Relaxed structures from a DFT study of the aqueous oxidation of the Si-Ge bond of SiH(OH)2-GeH3 (a cluster model of SiGe) by HO2⁻; 3 further explicit waters, multistep oxidation

They can include metastable forms and fragments. Learned potentials proposed many of the starting structures.

The reactants' complex (1 Ge, 13 H, 7 O and 1 Si atoms, charge -1, singlet), relaxed in B3LYP-D4 in a continuum of water:
22
pbc="F F F"
O 1.889 1.249 -1.093
Si 0.882 1.333 0.238
O -0.647 1.028 -0.156
Ge 1.68 -0.249 1.869
O -0.837 -0.017 -2.545
O 0.473 -0.622 -2.62
O 0.074 -2.668 -0.939
O -2.571 2.841 0.124
O -1.636 -1.282 0.659
H -0.815 0.436 -1.635
H 1.095 2.712 0.768
H -1.286 -0.374 0.405
H 3.004 0.201 2.54
H 1.972 -1.64 1.249
H 0.677 -0.494 3.024
H 0.371 -1.435 -2.041
H -0.554 -2.227 -0.306
H 0.889 -2.786 -0.427
H -1.843 2.16 0.039
H -2.987 2.653 0.977
H 1.598 0.559 -1.732
H -1.427 -1.378 1.6

The products' complex (1 Ge, 13 H, 7 O and 1 Si atoms, charge -1, singlet), relaxed in B3LYP-D4 in a continuum of water:
22
pbc="F F F"
O -1.144 0.244 0.031
Si -0.672 -0.062 -1.469
O -0.219 -1.646 -1.681
Ge 2.032 1.529 -1.04
O 0.572 0.925 -1.931
O 1.545 -2.45 0.295
O 0.443 -0.591 1.956
O -3.179 -1.081 1.099
O -1.417 2.763 0.812
H -1.309 1.814 0.504
H -1.734 0.143 -2.484
H 1.212 -1.814 0.98
H 2.808 2.344 -2.084
H 1.554 2.399 0.134
H 2.827 0.306 -0.551
H 2.427 -2.123 0.062
H -0.191 -0.251 1.249
H -0.122 -0.979 2.64
H -2.411 -0.597 0.675
H -2.918 -2.013 1.085
H -0.529 3.14 0.737
H 0.424 -2 -1.019

An intermediate (1 Ge, 13 H, 7 O and 1 Si atoms, charge -1, singlet), relaxed in B3LYP-D4 in a continuum of water:
22
pbc="F F F"
O 2.104 0.58 -2.254
Si 1.743 0.191 -0.646
O 1.16 -1.389 -0.354
Ge 1.731 1.788 1.217
O 0.035 0.817 -0.804
O -0.709 0.419 -2.015
O -3.022 -1.509 0.978
O -1.911 0.975 1.062
O -1.334 -2.093 -1.152
H 1.322 0.847 -2.763
H 3.204 -0.19 -0.388
H 1.867 -2.043 -0.262
H 0.813 1.398 2.412
H 1.321 3.25 0.88
H 3.152 1.908 1.845
H -1.043 -0.487 -1.774
H -2.79 -1.993 1.785
H -2.635 -0.603 1.099
H -1.465 1.189 1.895
H -1.173 0.915 0.398
H -0.426 -1.999 -0.775
H -1.942 -1.969 -0.386

An intermediate (1 Ge, 13 H, 7 O and 1 Si atoms, charge -1, singlet), relaxed in B3LYP-D4 in a continuum of water:
22
pbc="F F F"
O 1.028 -2.482 -0.408
Si 1.547 -0.859 -0.355
O 1.596 -0.003 1.101
Ge 2.243 0.228 -2.42
O -0.339 2.075 1.439
O -0.828 2.191 0.085
O -0.201 -0.274 -0.598
O -2.415 0.892 2.631
O -2.02 -1.311 1.106
H 0.075 -2.592 -0.549
H 2.987 -1.349 -0.13
H 0.877 0.639 1.269
H 3.287 1.349 -2.135
H 3.013 -0.755 -3.354
H 1.187 0.905 -3.346
H -1.129 1.701 1.927
H -0.529 -0.441 -1.494
H -0.606 1.279 -0.282
H -3.261 1.306 2.402
H -2.376 0.06 2.088
H -1.362 -0.951 0.448
H -2.774 -1.607 0.575

An intermediate (1 Ge, 13 H, 7 O and 1 Si atoms, charge -1, singlet), relaxed in B3LYP-D4 in a continuum of water:
22
pbc="F F F"
O 1.298 -1.688 0.845
Si 1.872 -0.229 1.311
O 1.209 0.342 2.7
Ge 0.882 -0.021 -2.928
O -0.898 1.953 1.966
O -0.373 2.704 0.852
O 1.567 0.921 0.166
O -2.6 0.351 0.727
O -1.115 -1.678 -0.408
H 0.405 -1.739 0.417
H 3.307 -0.425 1.567
H 0.41 0.913 2.586
H 0.319 0.886 -4.117
H 1.71 -1.001 -3.88
H -0.418 -0.976 -2.901
H -1.571 1.345 1.53
H 1.444 0.644 -0.798
H 0.364 2.119 0.53
H -2.102 -0.402 0.326
H -3.248 -0.059 1.32
H -0.883 -1.427 -1.329
H -1.578 -2.528 -0.482
